Relaxed crystal structures

Nb2MoO8 (P1), relaxed in r2SCAN:
{"group": "P1", "cell": {"a": 3.855, "b": 3.982, "c": 10.274, "alpha": 89.59, "beta": 79.19, "gamma": 89.85}, "sites": [["Nb", "1a", 0, 0, 0], ["Nb", "1a", 0.3686, 0.1323, 0.2625], ["Mo", "1a", 0.2764, 0.1532, 0.6317], ["O", "1a", 0.1059, 0.0658, 0.8135], ["O", "1a", 0.238, 0.5828, 0.6315], ["O", "1a", 0.2877, 0.0742, 0.4492], ["O", "1a", 0.3681, 0.5784, 0.2603], ["O", "1a", 0.4761, 0.0607, 0.0486], ["O", "1a", 0.7226, 0.0939, 0.6315], ["O", "1a", 0.8936, 0.072, 0.2135], ["O", "1a", 0.9983, 0.5542, 0.0014]]}

RhNb8Mo3O32 (P1), relaxed in r2SCAN:
{"group": "P1", "cell": {"a": 10.287, "b": 8.659, "c": 7.947, "alpha": 117.19, "beta": 90.43, "gamma": 99.39}, "sites": [["Nb", "1a", 0.0002, 0.5012, 0.2512], ["Nb", "1a", 0.2637, 0.8169, 0.8441], ["Nb", "1a", 0.0008, 0.0026, 0.5013], ["Nb", "1a", 0.2624, 0.3164, 0.0945], ["Nb", "1a", -0.0001, 0.5031, 0.7523], ["Nb", "1a", 0.2623, 0.8175, 0.3468], ["Nb", "1a", -0.0004, 0.0004, 0.0014], ["Nb", "1a", 0.2627, 0.319, 0.5959], ["Rh", "1a", 0.632, 0.8775, 0.8829], ["Mo", "1a", 0.6316, 0.363, 0.1073], ["Mo", "1a", 0.6325, 0.8667, 0.3559], ["Mo", "1a", 0.6314, 0.3685, 0.6084], ["O", "1a", 0.8215, 0.9437, 0.9318], ["O", "1a", 0.6279, 0.8845, 0.6645], ["O", "1a", 0.4432, 0.8458, 0.8888], ["O", "1a", 0.2595, 0.8175, 0.6193], ["O", "1a", 0.0492, 0.7624, 0.853], ["O", "1a", 0.633, 0.6465, 0.7924], ["O", "1a", 0.2111, 0.5528, 0.743], ["O", "1a", -0.0002, 0.5021, 0.4751], ["O", "1a", 0.8125, 0.4482, 0.193], ["O", "1a", 0.6319, 0.3797, 0.9005], ["O", "1a", 0.4505, 0.3598, 0.144], ["O", "1a", 0.2617, 0.3175, 0.8712], ["O", "1a", 0.0497, 0.2651, 0.1037], ["O", "1a", 0.6309, 0.1379, 0.0247], ["O", "1a", 0.2156, 0.0563, 0.9959], ["O", "1a", 0.0086, 0.005, 0.7252], ["O", "1a", 0.8105, 0.951, 0.4547], ["O", "1a", 0.6365, 0.8919, 0.1524], ["O", "1a", 0.4524, 0.86, 0.3946], ["O", "1a", 0.2597, 0.8173, 0.1234], ["O", "1a", 0.0489, 0.7639, 0.3518], ["O", "1a", 0.6325, 0.6432, 0.2691], ["O", "1a", 0.2133, 0.5551, 0.2435], ["O", "1a", -0.0012, 0.5007, 0.9746], ["O", "1a", 0.8116, 0.4568, 0.6957], ["O", "1a", 0.6307, 0.3896, 0.4035], ["O", "1a", 0.4509, 0.369, 0.6499], ["O", "1a", 0.2626, 0.3194, 0.3725], ["O", "1a", 0.0483, 0.2642, 0.602], ["O", "1a", 0.6307, 0.1449, 0.5236], ["O", "1a", 0.2144, 0.0563, 0.4933], ["O", "1a", -0.0011, 0.0027, 0.2281]]}

AgNb8Mo3O30(O2) (P1), relaxed in r2SCAN:
{"group": "P1", "cell": {"a": 10.548, "b": 8.535, "c": 7.932, "alpha": 117.69, "beta": 90.78, "gamma": 98.57}, "sites": [["Nb", "1a", 0.0002, 0.5012, 0.2512], ["Nb", "1a", 0.2808, 0.8291, 0.8526], ["Nb", "1a", 0.0223, 0.0252, 0.5175], ["Nb", "1a", 0.2748, 0.3216, 0.1039], ["Nb", "1a", 0.0077, 0.514, 0.7578], ["Nb", "1a", 0.2492, 0.8134, 0.3477], ["Nb", "1a", 0.0014, 0.0059, 0.0032], ["Nb", "1a", 0.2821, 0.3341, 0.6087], ["Ag", "1a", 0.6434, 0.9154, 0.8992], ["Mo", "1a", 0.6375, 0.4123, 0.1335], ["Mo", "1a", 0.669, 0.9245, 0.413], ["Mo", "1a", 0.6446, 0.4173, 0.6359], ["O", "1a", 0.8322, 0.962, 0.9108], ["O", "1a", 0.5089, 0.893, 0.5698], ["O", "1a", 0.4551, 0.87, 0.8994], ["O", "1a", 0.2692, 0.8273, 0.6237], ["O", "1a", 0.0618, 0.7735, 0.8618], ["O", "1a", 0.6434, 0.6534, 0.7514], ["O", "1a", 0.2274, 0.5671, 0.7565], ["O", "1a", 0.0105, 0.5168, 0.4832], ["O", "1a", 0.8214, 0.4686, 0.2083], ["O", "1a", 0.6413, 0.459, 0.946], ["O", "1a", 0.4582, 0.3884, 0.1602], ["O", "1a", 0.2714, 0.3193, 0.8774], ["O", "1a", 0.0568, 0.2701, 0.1095], ["O", "1a", 0.6391, 0.1787, 0.0124], ["O", "1a", 0.2258, 0.0638, 1.0126], ["O", "1a", 0.0363, 0.0193, 0.7363], ["O", "1a", 0.838, 0.9741, 0.4967], ["O", "1a", 0.6686, 0.9278, 0.2022], ["O", "1a", 0.4548, 0.8733, 0.4081], ["O", "1a", 0.2807, 0.8215, 0.1328], ["O", "1a", 0.0576, 0.7728, 0.3508], ["O", "1a", 0.6474, 0.682, 0.3346], ["O", "1a", 0.2167, 0.5561, 0.2492], ["O", "1a", 0.0106, 0.5098, 0.9813], ["O", "1a", 0.8271, 0.4551, 0.6984], ["O", "1a", 0.6408, 0.3755, 0.4026], ["O", "1a", 0.4611, 0.3634, 0.6514], ["O", "1a", 0.2764, 0.3327, 0.383], ["O", "1a", 0.066, 0.2812, 0.6077], ["O", "1a", 0.6457, 0.1637, 0.5761], ["O", "1a", 0.2228, 0.0656, 0.4946], ["O", "1a", -0.0059, 0.0075, 0.2305]]}

OsNb8Mo3O32 (P1), relaxed in r2SCAN:
{"group": "P1", "cell": {"a": 10.328, "b": 8.633, "c": 7.922, "alpha": 117.2, "beta": 90.4, "gamma": 99.33}, "sites": [["Nb", "1a", 0.0002, 0.5012, 0.2512], ["Nb", "1a", 0.2625, 0.8151, 0.8424], ["Nb", "1a", -0.0002, 0.0016, 0.4984], ["Nb", "1a", 0.2623, 0.3159, 0.0964], ["Nb", "1a", -0.0007, 0.501, 0.7518], ["Nb", "1a", 0.2628, 0.8173, 0.3462], ["Nb", "1a", 0, -0.0005, -0.0013], ["Nb", "1a", 0.2633, 0.3177, 0.5972], ["Os", "1a", 0.6321, 0.8788, 0.8802], ["Mo", "1a", 0.6314, 0.365, 0.1155], ["Mo", "1a", 0.6319, 0.8699, 0.3604], ["Mo", "1a", 0.6312, 0.3734, 0.616], ["O", "1a", 0.8206, 0.9437, 0.9317], ["O", "1a", 0.6307, 0.8932, 0.6673], ["O", "1a", 0.4432, 0.8454, 0.8794], ["O", "1a", 0.256, 0.8156, 0.6167], ["O", "1a", 0.0485, 0.7612, 0.8518], ["O", "1a", 0.6332, 0.6514, 0.7959], ["O", "1a", 0.2113, 0.5519, 0.7435], ["O", "1a", -0.0002, 0.5015, 0.4757], ["O", "1a", 0.812, 0.4475, 0.1962], ["O", "1a", 0.632, 0.3753, 0.9047], ["O", "1a", 0.4508, 0.3595, 0.1466], ["O", "1a", 0.2621, 0.3169, 0.8724], ["O", "1a", 0.0503, 0.2647, 0.1032], ["O", "1a", 0.6307, 0.136, 0.0376], ["O", "1a", 0.2153, 0.0552, 0.9952], ["O", "1a", 0.006, 0.0033, 0.7233], ["O", "1a", 0.8111, 0.9534, 0.4482], ["O", "1a", 0.6328, 0.8928, 0.1528], ["O", "1a", 0.4511, 0.8617, 0.3943], ["O", "1a", 0.2606, 0.8164, 0.121], ["O", "1a", 0.048, 0.7628, 0.3495], ["O", "1a", 0.6322, 0.6452, 0.2723], ["O", "1a", 0.2128, 0.5545, 0.2437], ["O", "1a", -0.0013, 0.4995, 0.9756], ["O", "1a", 0.8126, 0.4515, 0.6969], ["O", "1a", 0.6303, 0.4011, 0.4141], ["O", "1a", 0.4496, 0.364, 0.6518], ["O", "1a", 0.2639, 0.3191, 0.3731], ["O", "1a", 0.0492, 0.2633, 0.6018], ["O", "1a", 0.6302, 0.148, 0.5239], ["O", "1a", 0.2133, 0.0548, 0.4923], ["O", "1a", -0.0003, 0.0027, 0.2264]]}

RuNb8Mo3O32 (P1), relaxed in r2SCAN:
{"group": "P1", "cell": {"a": 10.3, "b": 8.647, "c": 7.944, "alpha": 117.21, "beta": 90.43, "gamma": 99.35}, "sites": [["Nb", "1a", 0.0002, 0.5012, 0.2512], ["Nb", "1a", 0.263, 0.816, 0.841], ["Nb", "1a", 0.0001, 0.0018, 0.4985], ["Nb", "1a", 0.2621, 0.3158, 0.0944], ["Nb", "1a", -0.0004, 0.5018, 0.7519], ["Nb", "1a", 0.2626, 0.8171, 0.3441], ["Nb", "1a", -0.0008, -0.0003, -0.0014], ["Nb", "1a", 0.2629, 0.3181, 0.5957], ["Ru", "1a", 0.6319, 0.8767, 0.8735], ["Mo", "1a", 0.6313, 0.3628, 0.1123], ["Mo", "1a", 0.6323, 0.8671, 0.3543], ["Mo", "1a", 0.6311, 0.369, 0.6126], ["O", "1a", 0.8207, 0.9448, 0.9274], ["O", "1a", 0.628, 0.8956, 0.6675], ["O", "1a", 0.4431, 0.8457, 0.8809], ["O", "1a", 0.2569, 0.8164, 0.6162], ["O", "1a", 0.0479, 0.7613, 0.8514], ["O", "1a", 0.6337, 0.6539, 0.7929], ["O", "1a", 0.211, 0.5523, 0.742], ["O", "1a", -0.0009, 0.5016, 0.475], ["O", "1a", 0.8122, 0.4477, 0.1943], ["O", "1a", 0.6316, 0.3731, 0.9016], ["O", "1a", 0.4505, 0.3597, 0.1455], ["O", "1a", 0.2619, 0.317, 0.8713], ["O", "1a", 0.0501, 0.2648, 0.1033], ["O", "1a", 0.6305, 0.1369, 0.0378], ["O", "1a", 0.2152, 0.0554, 0.9942], ["O", "1a", 0.0079, 0.0043, 0.7227], ["O", "1a", 0.8106, 0.9517, 0.4501], ["O", "1a", 0.6352, 0.8903, 0.1502], ["O", "1a", 0.4515, 0.8597, 0.3914], ["O", "1a", 0.2596, 0.8161, 0.1201], ["O", "1a", 0.0481, 0.763, 0.3492], ["O", "1a", 0.6324, 0.6432, 0.2708], ["O", "1a", 0.2129, 0.5546, 0.2428], ["O", "1a", -0.0007, 0.4995, 0.9744], ["O", "1a", 0.8115, 0.4524, 0.6975], ["O", "1a", 0.6306, 0.3991, 0.4127], ["O", "1a", 0.4505, 0.3662, 0.6522], ["O", "1a", 0.2641, 0.3194, 0.3726], ["O", "1a", 0.049, 0.2636, 0.6006], ["O", "1a", 0.6299, 0.1447, 0.5196], ["O", "1a", 0.2139, 0.0553, 0.4908], ["O", "1a", -0.0022, 0.0021, 0.2252]]}

CrNb8Mo3O32 (P1), relaxed in r2SCAN:
{"group": "P1", "cell": {"a": 10.188, "b": 8.659, "c": 7.97, "alpha": 117.24, "beta": 90.43, "gamma": 99.46}, "sites": [["Nb", "1a", 0.0002, 0.5012, 0.2512], ["Nb", "1a", 0.2695, 0.8213, 0.8444], ["Nb", "1a", 0.0001, 0.0028, 0.5003], ["Nb", "1a", 0.261, 0.3145, 0.0892], ["Nb", "1a", 0.0011, 0.5058, 0.7529], ["Nb", "1a", 0.2627, 0.8174, 0.3419], ["Nb", "1a", -0.0067, -0.0016, -0.0033], ["Nb", "1a", 0.2621, 0.3197, 0.5922], ["Cr", "1a", 0.6322, 0.8605, 0.8444], ["Mo", "1a", 0.6314, 0.3568, 0.0994], ["Mo", "1a", 0.6309, 0.8591, 0.347], ["Mo", "1a", 0.6321, 0.3619, 0.6029], ["O", "1a", 0.8053, 0.9412, 0.9344], ["O", "1a", 0.6337, 0.8854, 0.6599], ["O", "1a", 0.4581, 0.8594, 0.8855], ["O", "1a", 0.2613, 0.8194, 0.6208], ["O", "1a", 0.049, 0.7651, 0.8512], ["O", "1a", 0.6302, 0.6545, 0.77], ["O", "1a", 0.2153, 0.5579, 0.7432], ["O", "1a", 0.0015, 0.503, 0.4748], ["O", "1a", 0.8139, 0.4475, 0.19], ["O", "1a", 0.6313, 0.3806, 0.8962], ["O", "1a", 0.448, 0.3511, 0.1381], ["O", "1a", 0.2595, 0.3159, 0.8669], ["O", "1a", 0.046, 0.2615, 0.0996], ["O", "1a", 0.6334, 0.1359, 0.0173], ["O", "1a", 0.2128, 0.0537, 0.9918], ["O", "1a", 0.0004, 0.0034, 0.7235], ["O", "1a", 0.8123, 0.947, 0.4417], ["O", "1a", 0.6295, 0.8762, 0.1436], ["O", "1a", 0.4503, 0.8597, 0.3988], ["O", "1a", 0.2662, 0.8191, 0.1196], ["O", "1a", 0.049, 0.7646, 0.3509], ["O", "1a", 0.6297, 0.6366, 0.2717], ["O", "1a", 0.2141, 0.5547, 0.2399], ["O", "1a", 0.0021, 0.5037, 0.9742], ["O", "1a", 0.8117, 0.4591, 0.6969], ["O", "1a", 0.6318, 0.3818, 0.3981], ["O", "1a", 0.4512, 0.3662, 0.6461], ["O", "1a", 0.2602, 0.3195, 0.3697], ["O", "1a", 0.0479, 0.2654, 0.6008], ["O", "1a", 0.6327, 0.1397, 0.5191], ["O", "1a", 0.2141, 0.0562, 0.4894], ["O", "1a", -0.0036, 0.0014, 0.2212]]}

CuNb8Mo3O30(O2) (P1), relaxed in r2SCAN:
{"group": "P1", "cell": {"a": 10.497, "b": 8.492, "c": 7.901, "alpha": 117.66, "beta": 90.1, "gamma": 99.27}, "sites": [["Nb", "1a", 0.0002, 0.5012, 0.2512], ["Nb", "1a", 0.2831, 0.833, 0.8533], ["Nb", "1a", 0.0294, 0.0209, 0.5098], ["Nb", "1a", 0.2733, 0.3191, 0.1034], ["Nb", "1a", 0.0038, 0.515, 0.7585], ["Nb", "1a", 0.2616, 0.814, 0.3477], ["Nb", "1a", -0.0131, 0.0014, 0.0065], ["Nb", "1a", 0.2785, 0.3408, 0.6134], ["Cu", "1a", 0.6367, 0.9074, 0.9066], ["Mo", "1a", 0.6381, 0.3912, 0.1239], ["Mo", "1a", 0.6127, 0.9093, 0.3948], ["Mo", "1a", 0.641, 0.4247, 0.6377], ["O", "1a", 0.8132, 0.9537, 0.9444], ["O", "1a", 0.7576, 0.9856, 0.6266], ["O", "1a", 0.461, 0.8673, 0.8677], ["O", "1a", 0.2522, 0.8258, 0.6268], ["O", "1a", 0.0531, 0.7762, 0.8674], ["O", "1a", 0.6414, 0.668, 0.7651], ["O", "1a", 0.2215, 0.5712, 0.7614], ["O", "1a", 0.0089, 0.5149, 0.483], ["O", "1a", 0.8175, 0.4657, 0.2102], ["O", "1a", 0.6432, 0.4428, 0.9387], ["O", "1a", 0.4576, 0.3775, 0.1521], ["O", "1a", 0.2659, 0.3169, 0.8758], ["O", "1a", 0.0503, 0.2638, 0.1076], ["O", "1a", 0.6379, 0.1569, 0.006], ["O", "1a", 0.2232, 0.063, 1.0127], ["O", "1a", 0.0076, 0.008, 0.7263], ["O", "1a", 0.8212, 0.9891, 0.4826], ["O", "1a", 0.6177, 0.9247, 0.1887], ["O", "1a", 0.4429, 0.8707, 0.4336], ["O", "1a", 0.2831, 0.8262, 0.1305], ["O", "1a", 0.0574, 0.7701, 0.3477], ["O", "1a", 0.6382, 0.6859, 0.3209], ["O", "1a", 0.2134, 0.5544, 0.2447], ["O", "1a", 0.0026, 0.504, 0.9793], ["O", "1a", 0.8232, 0.4599, 0.696], ["O", "1a", 0.6357, 0.3935, 0.406], ["O", "1a", 0.4557, 0.3847, 0.6647], ["O", "1a", 0.2726, 0.3344, 0.3837], ["O", "1a", 0.062, 0.2798, 0.6086], ["O", "1a", 0.6285, 0.1759, 0.5667], ["O", "1a", 0.2213, 0.0656, 0.4978], ["O", "1a", -0.0145, 0.0053, 0.2396]]}

MnNb8Mo3O32 (P1), relaxed in r2SCAN:
{"group": "P1", "cell": {"a": 10.201, "b": 8.64, "c": 7.975, "alpha": 117.36, "beta": 90.43, "gamma": 99.41}, "sites": [["Nb", "1a", 0.0002, 0.5012, 0.2512], ["Nb", "1a", 0.2697, 0.8202, 0.8429], ["Nb", "1a", -0.0004, 0.003, 0.4997], ["Nb", "1a", 0.261, 0.3142, 0.089], ["Nb", "1a", 0.0008, 0.5054, 0.7532], ["Nb", "1a", 0.2633, 0.8179, 0.3422], ["Nb", "1a", -0.0066, -0.0027, -0.0041], ["Nb", "1a", 0.2629, 0.3201, 0.5922], ["Mn", "1a", 0.6325, 0.8759, 0.8496], ["Mo", "1a", 0.6315, 0.3584, 0.1014], ["Mo", "1a", 0.6312, 0.8651, 0.342], ["Mo", "1a", 0.6322, 0.3727, 0.6061], ["O", "1a", 0.8091, 0.9375, 0.9282], ["O", "1a", 0.6326, 0.9023, 0.6683], ["O", "1a", 0.4553, 0.8544, 0.8806], ["O", "1a", 0.2619, 0.8193, 0.6193], ["O", "1a", 0.0501, 0.7643, 0.8505], ["O", "1a", 0.6302, 0.6654, 0.7754], ["O", "1a", 0.2145, 0.5563, 0.7426], ["O", "1a", 0.0007, 0.5027, 0.4744], ["O", "1a", 0.8133, 0.4494, 0.1908], ["O", "1a", 0.6317, 0.3754, 0.895], ["O", "1a", 0.449, 0.3533, 0.1382], ["O", "1a", 0.2594, 0.3152, 0.8668], ["O", "1a", 0.0466, 0.2623, 0.1001], ["O", "1a", 0.6338, 0.1352, 0.0239], ["O", "1a", 0.2133, 0.0542, 0.9924], ["O", "1a", 0.0008, 0.0035, 0.7225], ["O", "1a", 0.8102, 0.9508, 0.4452], ["O", "1a", 0.6312, 0.8863, 0.1414], ["O", "1a", 0.4524, 0.8647, 0.3995], ["O", "1a", 0.2668, 0.819, 0.1199], ["O", "1a", 0.0492, 0.7649, 0.3501], ["O", "1a", 0.6298, 0.641, 0.2629], ["O", "1a", 0.2143, 0.5553, 0.2407], ["O", "1a", 0.0019, 0.5028, 0.9742], ["O", "1a", 0.812, 0.4628, 0.6999], ["O", "1a", 0.6314, 0.3991, 0.4051], ["O", "1a", 0.451, 0.3696, 0.6499], ["O", "1a", 0.2619, 0.3194, 0.3695], ["O", "1a", 0.0478, 0.2649, 0.5996], ["O", "1a", 0.6328, 0.1486, 0.5128], ["O", "1a", 0.2134, 0.0559, 0.489], ["O", "1a", -0.0058, 0.0003, 0.221]]}

CoNb8Mo3O32 (P1), relaxed in r2SCAN:
{"group": "P1", "cell": {"a": 10.199, "b": 8.638, "c": 7.958, "alpha": 117.24, "beta": 90.46, "gamma": 99.42}, "sites": [["Nb", "1a", 0.0002, 0.5012, 0.2512], ["Nb", "1a", 0.2697, 0.8204, 0.8453], ["Nb", "1a", 0, 0.0037, 0.5011], ["Nb", "1a", 0.2613, 0.3144, 0.0908], ["Nb", "1a", 0.0003, 0.5069, 0.7539], ["Nb", "1a", 0.2634, 0.8183, 0.3469], ["Nb", "1a", -0.0066, -0.0023, -0.0013], ["Nb", "1a", 0.2623, 0.3212, 0.5946], ["Co", "1a", 0.6319, 0.8814, 0.8837], ["Mo", "1a", 0.6314, 0.3551, 0.0987], ["Mo", "1a", 0.6331, 0.8669, 0.341], ["Mo", "1a", 0.6317, 0.375, 0.6049], ["O", "1a", 0.8155, 0.9383, 0.9249], ["O", "1a", 0.6271, 0.8835, 0.6806], ["O", "1a", 0.4498, 0.8483, 0.8904], ["O", "1a", 0.2627, 0.8202, 0.6203], ["O", "1a", 0.0497, 0.7643, 0.8527], ["O", "1a", 0.6316, 0.6618, 0.8079], ["O", "1a", 0.2123, 0.5556, 0.7435], ["O", "1a", -0.0013, 0.5022, 0.4747], ["O", "1a", 0.8123, 0.4471, 0.1892], ["O", "1a", 0.6315, 0.3662, 0.8892], ["O", "1a", 0.4505, 0.3559, 0.1395], ["O", "1a", 0.2607, 0.3168, 0.8686], ["O", "1a", 0.0476, 0.2639, 0.1024], ["O", "1a", 0.6323, 0.1314, 0.0239], ["O", "1a", 0.216, 0.0561, 0.9964], ["O", "1a", 0.0087, 0.0066, 0.7246], ["O", "1a", 0.8066, 0.9503, 0.4602], ["O", "1a", 0.6387, 0.9046, 0.1476], ["O", "1a", 0.4561, 0.8634, 0.3996], ["O", "1a", 0.2635, 0.8182, 0.1241], ["O", "1a", 0.0492, 0.7651, 0.3517], ["O", "1a", 0.6319, 0.6423, 0.2466], ["O", "1a", 0.214, 0.5556, 0.2431], ["O", "1a", -0.0006, 0.5017, 0.9741], ["O", "1a", 0.8098, 0.4718, 0.7028], ["O", "1a", 0.631, 0.4044, 0.4052], ["O", "1a", 0.4524, 0.3806, 0.6546], ["O", "1a", 0.263, 0.3208, 0.3717], ["O", "1a", 0.0469, 0.2656, 0.6004], ["O", "1a", 0.6323, 0.1513, 0.5119], ["O", "1a", 0.2149, 0.0577, 0.4918], ["O", "1a", -0.0067, 0.0009, 0.2262]]}
